Relaxed point defects in MnNi15O16 (Immm)

Each is one defect in a periodic cell, named by the atoms that it adds and removes. Nearby atoms may have rearranged, and its site needn't be the most stable one. Unless it was free, the lattice is the bulk crystal's, which may come from another functional.

One Ni vacancy (Mn4Ni59O64), relaxed in r2SCAN+U:
127
Lattice="2.9707 -5.9294 8.3927 -2.9707 -5.939 -8.3994 14.8533 -5.9294 8.3927" pbc="T T T"
O 2.971 -8.885 -4.221
Ni 1.471 -7.418 -4.189
O 0.008 -5.928 -4.221
O 1.522 -10.336 -2.11
O 4.419 -10.336 -2.11
Ni -0.042 -8.875 -2.102
Ni 2.97 -8.86 -2.108
Ni 5.984 -8.875 -2.104
O 1.49 -7.405 -2.098
O 4.451 -7.405 -2.099
Ni 0.008 -5.926 -2.099
Ni 2.971 -5.929 -2.089
O 1.497 -4.418 -2.1
Ni -0.019 -2.994 -2.099
O 2.973 -11.859 -0.016
Ni 1.498 -10.351 -0.015
Ni 4.442 -10.348 -0.017
Ni 7.476 -10.329 -0.037
O 0.003 -8.906 -0.007
O 2.971 -8.878 -0.002
O 5.94 -8.906 -0.006
Ni 1.475 -7.406 -0.004
Ni 4.465 -7.405 -0.007
O 0.007 -5.929 0.011
O 2.972 -5.926 0.006
O 5.934 -5.927 0.01
Ni 1.482 -4.456 0.004
Ni 4.459 -4.454 0.003
O 0.002 -2.964 -0.014
Ni 1.496 -1.497 0.009
O 8.913 -8.902 0.103
Ni 2.966 -11.865 2.097
Mn 5.946 -11.863 2.093
Ni 8.917 -11.867 2.091
Mn 11.878 -11.878 2.108
O 7.445 -10.351 2.089
O 10.378 -10.358 2.088
O 1.514 -10.347 2.08
O 4.43 -10.34 2.081
Ni 2.967 -8.88 2.095
Ni 5.949 -8.88 2.083
Ni 8.916 -8.883 2.106
O 1.487 -7.403 2.105
O 4.457 -7.402 2.101
O 7.416 -7.398 2.107
Ni 2.967 -5.928 2.092
Ni 5.946 -5.931 2.09
O 1.498 -4.468 2.098
O 4.453 -4.457 2.104
Ni 2.963 -2.98 2.108
O 1.527 -1.511 2.084
Ni 7.443 -13.348 4.202
O 5.94 -11.859 4.247
O 8.905 -11.861 4.172
Ni 4.448 -10.376 4.197
Ni 7.436 -10.377 4.198
Ni 10.394 -10.397 4.205
Ni 13.37 -10.396 4.204
O 2.972 -8.891 4.205
O 5.94 -8.884 4.208
O 8.911 -8.892 4.219
O 11.884 -8.916 4.175
Ni 4.463 -7.417 4.174
Ni 7.421 -7.417 4.173
Ni 10.414 -7.433 4.191
O 5.94 -5.922 4.206
Ni 4.464 -4.422 4.191
Ni 7.42 -4.424 4.19
O 2.972 -2.974 4.21
Ni 10.426 -13.396 4.254
Ni 13.338 -13.396 4.256
O 11.884 -11.877 4.251
O 2.978 -5.934 4.26
O 8.905 -5.934 4.265
O 10.299 -13.276 6.295
O 13.467 -13.276 6.296
Ni 11.883 -11.956 6.308
Ni 8.905 -11.855 6.292
O 10.393 -10.387 6.296
O 13.372 -10.387 6.293
O 7.416 -10.347 6.296
Ni 5.941 -8.909 6.29
Ni 8.931 -8.923 6.298
Ni 11.883 -8.945 6.291
O 10.432 -7.466 6.293
O 13.334 -7.465 6.289
O 4.4 -7.339 6.288
O 7.483 -7.34 6.291
Mn 2.98 -5.939 6.278
Ni 5.941 -5.882 6.289
Mn 8.902 -5.94 6.278
Ni 11.883 -5.932 6.291
O 10.245 -4.611 6.286
Ni 10.431 -13.377 8.338
Ni 13.337 -13.377 8.342
O 2.975 -5.938 8.269
O 8.908 -5.939 8.27
Ni 13.322 -16.261 8.358
O 11.882 -11.871 8.4
Ni 10.401 -10.401 8.389
Ni 13.366 -10.403 8.389
O 5.943 -8.888 8.36
O 8.91 -8.892 8.393
O 11.881 -8.919 8.394
Ni 7.415 -7.426 8.402
Ni 10.42 -7.439 8.386
Ni 13.347 -7.439 8.387
O 11.881 -5.933 8.379
Ni 14.846 -14.816 10.478
O 13.377 -13.328 10.504
Ni 11.887 -11.87 10.476
Ni 14.849 -11.862 10.49
O 10.398 -10.392 10.498
O 13.359 -10.404 10.492
Ni 8.916 -8.909 10.488
Ni 11.89 -8.916 10.498
Ni 14.85 -8.911 10.475
O 10.426 -7.45 10.483
O 7.396 -7.448 10.485
O 13.328 -7.443 10.474
O 14.853 -8.905 12.467
Ni 16.321 -13.363 12.584
O 14.855 -11.868 12.605
Ni 13.408 -10.339 12.605
Ni 16.298 -10.338 12.607
O 11.882 -8.905 12.604
O 16.492 -10.541 14.679
